Relaxed structures from a DFT study of a free-standing (100) film of 8 cation layers cut from rutile (P42/mnm) GeO2; bare

They can include metastable forms, forms that only their symmetry keeps from distorting, and reference structures, such as a clean host or a free molecule. Many lattices were held, and may come from another functional. Learned potentials proposed many of the starting structures, and made any amorphous part.

A film (8 Ge and 16 O atoms), relaxed in r2SCAN+rVV10:
24
Lattice="2.8746 0 0 0 4.4042 0 0 0 31.4" pbc="T T F"
O 1.421 3.814 7.024
Ge 2.858 4.349 7.992
O 1.422 1.027 8.762
O 2.859 3.151 9.384
Ge 1.422 2.227 10.193
O 2.86 1.363 11.036
O 1.422 3.564 11.555
Ge 2.86 0.025 12.398
O 1.423 0.889 13.247
O 2.86 3.09 13.751
Ge 1.423 2.23 14.6
O 2.86 1.368 15.45
O 1.423 3.571 15.95
Ge 2.86 0.027 16.8
O 1.423 0.888 17.649
O 2.86 3.091 18.153
Ge 1.423 2.227 19.002
O 2.86 1.362 19.845
O 1.422 3.565 20.364
Ge 2.86 0.024 21.207
O 1.422 0.949 22.016
O 2.859 3.229 22.638
Ge 1.421 2.147 23.408
O 2.858 1.611 24.376
